Relaxed structures: Pnma LaYO3(100) on I-42d ZnSnAs2(110)

2 cells of LaYO3(100) on 2 of ZnSnAs2(110), with [010] along [1-10]; the film is strained by −0.2% and −2.5% in the plane and +1.2% along its normal. The learned potential PET-MAD placed the film on the substrate, for up to three pairs of terminations. DFT then relaxed up to 6 Å on each side of the interface, with the rest of the substrate held and the rest of the film rigid, and the same atoms of each slab alone.

The interface (44 As, 24 La, 72 O, 22 Sn, 24 Y and 22 Zn atoms), relaxed in r2SCAN+rVV10:
208
Lattice="4.7749 6.7572 0 -9.5624 6.7572 0 0 0 53.76" pbc="T T F"
As -6.959 7.546 7.013
As 0.21 7.546 7.013
As -2.312 4.075 7.068
As -4.705 10.832 7.068
Sn -9.188 6.585 7.696
Sn -2.019 6.585 7.696
Zn -6.889 9.847 7.731
Zn 0.28 9.847 7.731
As -5.923 4.325 9.248
As 1.245 4.325 9.248
Zn -6.056 6.801 9.194
Zn 1.112 6.801 9.194
Sn -1.184 3.35 9.32
Sn -3.578 10.108 9.32
As -3.691 7.495 9.454
As 3.478 7.495 9.454
As -7.218 7.519 11.283
As -0.05 7.519 11.283
Sn -4.774 3.385 11.404
Zn -2.385 6.745 11.423
Sn -7.168 10.142 11.404
Zn -4.779 13.503 11.423
As -2.319 4.293 11.51
As -4.713 11.051 11.51
As -1.139 0.924 13.37
As -3.533 7.681 13.37
Zn -1.197 3.379 13.468
Sn -5.978 6.757 13.468
Sn 1.191 6.757 13.468
Zn -3.591 10.136 13.468
As 1.136 4.144 13.565
As -1.258 10.901 13.565
As -2.448 4.144 15.439
As -4.842 10.901 15.439
Sn 0 0 15.536
Zn -4.781 3.379 15.536
Zn 2.388 3.379 15.536
Sn -2.394 6.757 15.536
As -7.117 7.681 15.633
As 0.051 7.681 15.633
As -5.92 4.303 17.507
As 1.248 4.303 17.507
Sn -1.197 3.379 17.605
Zn -5.978 6.757 17.605
Zn 1.191 6.757 17.605
Sn -3.591 10.136 17.605
As -3.645 7.522 17.702
As 3.523 7.522 17.702
As -7.229 7.522 19.576
As -0.061 7.522 19.576
Zn 0 0 19.673
Sn -4.781 3.379 19.673
Sn 2.388 3.379 19.673
Zn -2.394 6.757 19.673
As -2.336 4.303 19.77
As -4.73 11.06 19.77
As -1.139 0.924 21.644
As -3.533 7.681 21.644
Zn -1.197 3.379 21.742
Sn -5.978 6.757 21.742
Sn 1.191 6.757 21.742
Zn -3.591 10.136 21.742
As 1.136 4.144 21.839
As -1.258 10.901 21.839
As -2.474 4.149 23.667
As -4.833 10.887 23.714
Zn 2.394 3.396 23.799
Sn -2.384 6.762 23.814
Zn -0.018 10.116 23.796
Sn -4.791 13.502 23.816
As -7.128 7.701 23.892
As 0.068 7.671 23.931
As -5.936 4.363 25.728
As 1.236 4.37 25.74
Sn -1.169 3.35 25.771
Zn -6.016 6.819 25.876
Sn -3.564 10.095 25.863
Zn 1.153 6.828 25.987
As -3.638 7.482 25.996
As 3.54 7.503 25.997
Sn -7.161 9.959 27.746
Sn -4.651 3.368 27.752
Zn -2.325 6.707 27.93
Zn -9.401 6.858 27.919
As -2.172 4.174 27.999
As -6.983 7.409 28.009
As -4.699 10.976 28.048
As 0.096 7.525 28.087
O 1.579 3.748 29.535
O -5.353 4.069 29.538
O -0.588 0.679 29.648
O -3.196 7.118 29.653
Y -2.356 1.75 30.469
Y -0.016 5.024 30.513
Y -7.092 5.156 30.507
Y -4.807 8.423 30.467
La 3.529 5.194 30.642
La -1.316 8.509 30.676
O -3.123 9.864 30.941
La 1.156 1.686 31.002
O -1.734 3.776 31.011
La -3.577 5.155 31.012
O 1.672 6.428 30.975
O -6.473 7.158 31.104
O -1.123 6.484 31.817
O 0.67 9.021 31.824
O -5.88 9.919 31.811
O -4.077 12.471 31.805
O 0.701 3.992 32.343
O -5.894 4.782 32.34
O -1.166 1.405 32.386
O -4.056 7.45 32.387
La 1.108 6.867 33.286
La -3.688 10.224 33.278
O -3.043 4.721 33.351
O -7.836 8.103 33.358
Y 0.001 0.037 33.719
Y -4.776 3.417 33.703
La -1.185 3.385 33.726
Y 2.385 3.413 33.694
La -5.96 6.792 33.704
Y -2.395 6.789 33.721
O 2.974 5.531 33.914
O -1.805 8.913 33.905
O -0.584 6.184 34.806
O 1.186 8.669 34.802
O -5.366 9.563 34.806
O -3.596 12.048 34.802
O -0.584 1.12 35.533
O 1.184 3.606 35.536
O -5.365 4.499 35.533
O -3.598 6.984 35.536
O -1.824 3.858 36.328
O -6.605 7.237 36.328
La -1.139 8.437 36.381
La -5.92 11.816 36.381
Y -2.39 1.726 36.711
Y -7.171 5.105 36.711
Y -0.004 5.105 36.71
Y -4.785 8.483 36.71
La 1.133 1.776 37.032
La -3.649 5.154 37.032
O 1.817 6.352 37.089
O -2.964 9.73 37.089
O -1.193 6.609 37.873
O 0.575 9.102 37.877
O -5.974 9.987 37.873
O -4.206 12.481 37.877
O -1.194 1.536 38.619
O 0.581 4.019 38.605
O -5.975 4.915 38.619
O -4.2 7.397 38.605
O -2.96 4.664 39.401
O -7.741 8.043 39.401
La 1.131 6.845 39.46
La -3.65 10.224 39.46
Y 0.002 0.038 39.782
Y -4.779 3.416 39.782
Y 2.39 3.416 39.779
Y -2.391 6.795 39.779
La -1.131 3.367 40.109
La -5.912 6.746 40.109
O 2.955 5.549 40.164
O -1.827 8.928 40.164
O -0.584 6.184 40.955
O 1.186 8.669 40.95
O -5.366 9.563 40.955
O -3.596 12.048 40.95
O -0.584 1.12 41.681
O 1.184 3.606 41.684
O -5.365 4.499 41.681
O -3.598 6.984 41.684
O -1.804 3.844 42.531
O -6.585 7.222 42.531
La -1.149 8.441 42.492
La -5.931 11.82 42.492
Y -2.373 1.703 42.88
Y -7.154 5.082 42.88
Y 0.022 5.095 42.879
Y -4.759 8.473 42.879
La 1.101 1.794 43.218
La -3.68 5.172 43.218
O 1.834 6.338 43.295
O -2.947 9.717 43.295
O -1.235 6.602 43.965
O 0.558 9.127 43.972
O -6.016 9.981 43.965
O -4.223 12.506 43.972
O -1.046 1.5 44.716
O 0.658 3.911 44.714
O -5.827 4.879 44.716
O -4.124 7.29 44.714
O -3.063 4.733 45.653
O -7.844 8.112 45.653
La 1.24 6.762 45.755
La -3.542 10.141 45.755
Y -2.208 6.786 45.855
Y 0.063 9.997 45.856
Y -6.989 10.165 45.855
Y -4.718 13.376 45.856
La -1.229 3.44 46.148
La -6.011 6.819 46.148
O 3.018 5.502 46.331
O -1.764 8.881 46.331
O -0.555 5.664 46.758
O 1.673 8.816 46.76
O -5.336 9.043 46.758
O -3.108 12.194 46.76

The strained slab of Pnma LaYO3(100) alone (24 La, 72 O and 24 Y atoms), relaxed in r2SCAN+rVV10:
120
Lattice="4.7749 6.7572 0 -9.5624 6.7572 0 0 0 30.24" pbc="T T F"
O -0.542 0.599 6.619
O 1.678 3.739 6.626
O -5.321 3.978 6.62
O -3.103 7.118 6.624
O -1.751 3.809 7.018
O -6.532 7.187 7.018
La 3.543 5.134 7.274
La -1.238 8.512 7.275
Y -2.199 1.723 7.488
Y 0.066 4.927 7.491
Y -6.979 5.101 7.488
Y -4.716 8.306 7.491
La -3.537 5.069 7.636
La -8.319 8.445 7.636
O 1.685 6.446 7.668
O -3.095 9.825 7.669
O -1.041 6.544 8.668
O 0.686 8.986 8.668
O -5.821 9.923 8.669
O -4.095 12.367 8.667
O -1.198 1.522 9.37
O 0.587 4.061 9.377
O -5.981 4.9 9.371
O -4.194 7.439 9.376
O -2.933 4.646 10.088
La 1.102 6.858 10.142
O -7.714 8.024 10.088
La -3.679 10.238 10.142
Y -4.742 3.407 10.494
Y -9.523 6.785 10.494
Y -2.371 6.766 10.491
Y -7.152 10.144 10.491
O 2.989 5.528 10.777
O -1.792 8.906 10.777
La -1.131 3.368 10.865
La -5.912 6.746 10.865
O -0.581 6.185 11.684
O 1.189 8.67 11.679
O -5.362 9.564 11.684
O -3.592 12.049 11.679
O -0.581 1.121 12.41
O 1.187 3.607 12.413
O -5.362 4.5 12.41
O -3.594 6.986 12.413
O -1.821 3.86 13.205
O -6.602 7.238 13.205
La -1.135 8.439 13.258
La -5.916 11.817 13.258
Y -2.386 1.728 13.588
Y -7.168 5.106 13.588
Y 0 5.106 13.587
Y -4.781 8.485 13.587
La 1.136 1.777 13.909
La -3.645 5.156 13.909
O 1.821 6.353 13.966
O -2.961 9.732 13.966
O -1.19 6.61 14.75
O -5.971 9.989 14.75
O 0.578 9.103 14.754
O -4.203 12.482 14.754
O -1.191 1.538 15.497
O 0.584 4.02 15.482
O -5.972 4.916 15.497
O -4.197 7.399 15.482
O -2.956 4.665 16.279
La 1.134 6.846 16.337
O -7.737 8.044 16.279
La -3.647 10.225 16.337
Y 0.005 0.039 16.659
Y -4.776 3.418 16.659
Y 2.393 3.417 16.656
Y -2.388 6.796 16.656
La -1.128 3.368 16.986
O 2.958 5.551 17.041
La -5.909 6.747 16.986
O -1.823 8.929 17.041
O -0.581 6.185 17.832
O 1.189 8.67 17.827
O -5.362 9.564 17.832
O -3.592 12.049 17.827
O -0.581 1.121 18.558
O 1.187 3.607 18.562
O -5.362 4.5 18.558
O -3.594 6.986 18.562
O -1.801 3.845 19.408
O -6.582 7.224 19.408
La -1.146 8.442 19.369
La -5.927 11.821 19.369
Y -2.37 1.704 19.758
Y -7.151 5.083 19.758
Y 0.026 5.096 19.756
Y -4.756 8.475 19.756
La 1.104 1.795 20.095
La -3.677 5.174 20.095
O 1.837 6.34 20.172
O -2.944 9.718 20.172
O -1.232 6.603 20.842
O 0.562 9.128 20.849
O -6.013 9.982 20.842
O -4.22 12.507 20.849
O -1.042 1.502 21.593
O 0.661 3.912 21.591
O -5.824 4.88 21.593
O -4.12 7.291 21.591
O -3.06 4.734 22.53
O -7.841 8.113 22.53
La 1.243 6.764 22.633
La -3.538 10.142 22.633
Y -2.204 6.787 22.733
Y 0.066 9.998 22.733
Y -6.986 10.166 22.733
Y -4.715 13.377 22.733
La -1.226 3.441 23.025
La -6.007 6.82 23.025
O 3.021 5.503 23.208
O -1.76 8.882 23.208
O -0.552 5.666 23.635
O 1.676 8.817 23.637
O -5.333 9.044 23.635
O -3.105 12.196 23.637
